Relaxed crystal structures

C2ONBr (P-1), relaxed in r2SCAN+rVV10:
{"group": "P-1", "cell": {"a": 3.994, "b": 6.932, "c": 7.385, "alpha": 67.61, "beta": 75.33, "gamma": 83.5}, "sites": [["C", "2i", 0.1798, 0.2031, 0.1644], ["C", "2i", 0.2893, 0.3373, 0.2473], ["O", "2i", -0.0199, 0.7403, 0.963], ["N", "2i", 0.3848, 0.4413, 0.3139], ["Br", "2i", 0.3261, 0.9196, 0.2865]]}

POBr3 (Pnma), relaxed in r2SCAN+rVV10:
{"group": "Pnma", "cell": {"a": 9.135, "b": 9.71, "c": 6.143}, "sites": [["P", "4c", 0.8046, 0.25, 0.8683], ["O", "4c", 0.6594, 0.25, 0.9707], ["Br", "4c", 0.9814, 0.25, 0.1051], ["Br", "8d", 0.8427, 0.0716, 0.6611]]}

CONBr (Cmc21), relaxed in r2SCAN+rVV10:
{"group": "Cmc2_1", "cell": {"a": 6.023, "b": 6.472, "c": 7.289}, "sites": [["N", "4a", 0, 0.1671, 0], ["Br", "4a", 0, 0.0115, 0.2324], ["C", "4a", 0, 0.3562, -0.0001], ["O", "4a", 0, 0.5355, 0.9896]]}

CONBr (Cmc21), relaxed in HSE06+D3:
{"group": "Cmc2_1", "cell": {"a": 6.265, "b": 6.591, "c": 7.477}, "sites": [["N", "4a", 0, 0.1704, 0], ["Br", "4a", 0, 0.0229, 0.2158], ["C", "4a", 0, 0.3553, -0.0019], ["O", "4a", 0, 0.5297, 0.9815]]}

AsOBr3 (Pnma), relaxed in r2SCAN+rVV10:
{"group": "Pnma", "cell": {"a": 9.261, "b": 9.745, "c": 6.256}, "sites": [["As", "4c", 0.8042, 0.25, 0.8603], ["O", "4c", 0.6456, 0.25, 0.9706], ["Br", "4c", 0.9862, 0.25, 0.1091], ["Br", "8d", 0.843, 0.0614, 0.6478]]}

NO3Br (P212121), relaxed in r2SCAN+rVV10:
{"group": "P2_12_12_1", "cell": {"a": 4.103, "b": 6.479, "c": 11.482}, "sites": [["Br", "4a", 0.2396, 0.9809, 0.7681], ["O", "4a", 0.0316, 0.907, 0.6219], ["N", "4a", 0.1725, 0.987, 0.5267], ["O", "4a", 0.4021, 0.0999, 0.5314], ["O", "4a", 0.0289, 0.9256, 0.4367]]}

POBrCl2 (Pnma), relaxed in r2SCAN+rVV10:
{"group": "Pnma", "cell": {"a": 9.093, "b": 9.129, "c": 5.912}, "sites": [["P", "4c", 0.8019, 0.25, 0.8546], ["O", "4c", 0.6553, 0.25, 0.957], ["Br", "4c", 0.9774, 0.25, 0.1023], ["Cl", "8d", 0.8398, 0.0767, 0.6564]]}

CONBr (Cm), relaxed in r2SCAN+rVV10:
{"group": "Cm", "cell": {"a": 7.016, "b": 6.235, "c": 3.668, "beta": 115.05}, "sites": [["C", "2a", 0, 0, 0], ["O", "2a", 0.1697, 0, 0.0149], ["N", "2a", 0.8372, 0, 0.0439], ["Br", "2a", 0.5731, 0, 0.6148]]}

(CO2)(Br2) (C2/m), relaxed in r2SCAN+rVV10:
{"group": "C2/m", "cell": {"a": 9.785, "b": 6.726, "c": 3.835, "beta": 103.45}, "sites": [["Br", "4i", 0.1144, 0, 0.164], ["C", "2d", 0.5, 0, 0.5], ["O", "4i", 0.3996, 0, 0.6124]]}

(CO2)(Br2) (P21/c), relaxed in r2SCAN+rVV10:
{"group": "P2_1/c", "cell": {"a": 8.021, "b": 6.232, "c": 4.753, "beta": 110.36}, "sites": [["Br", "4e", 0.127, 0.0077, 0.207], ["C", "2b", 0.5, 0, 0], ["O", "4e", 0.4416, 0.0794, 0.765]]}

(CO2)(BrCl) (P21), relaxed in r2SCAN+rVV10:
{"group": "P2_1", "cell": {"a": 7.783, "b": 6.093, "c": 4.693, "beta": 110.14}, "sites": [["Br", "2a", 0.1279, 0.008, 0.956], ["Cl", "2a", 0.886, 0.9914, 0.5601], ["C", "2a", 0.5074, 0.0151, 0.7478], ["O", "2a", 0.4431, 0.0909, 0.5071], ["O", "2a", 0.5716, 0.9398, 0.9881]]}

(CO2)(BrCl) (P21), relaxed in HSE06+D3:
{"group": "P2_1", "cell": {"a": 7.983, "b": 6.3, "c": 4.847, "beta": 111.02}, "sites": [["Br", "2a", 0.1211, 0.008, 0.951], ["Cl", "2a", 0.8874, 0.9921, 0.5616], ["C", "2a", 0.5028, 0.0042, 0.7441], ["O", "2a", 0.4385, 0.074, 0.509], ["O", "2a", 0.5672, 0.9349, 0.979]]}

(N2O)(Br2) (P21), relaxed in r2SCAN+rVV10:
{"group": "P2_1", "cell": {"a": 8.102, "b": 6.277, "c": 4.807, "beta": 112.09}, "sites": [["Br", "2a", 0.1376, 0.008, 0.9688], ["Br", "2a", 0.8823, 0.9895, 0.5462], ["N", "2a", 0.5181, 0.041, 0.7574], ["O", "2a", 0.4618, 0.1255, 0.521], ["N", "2a", 0.571, 0.9599, 0.9824]]}
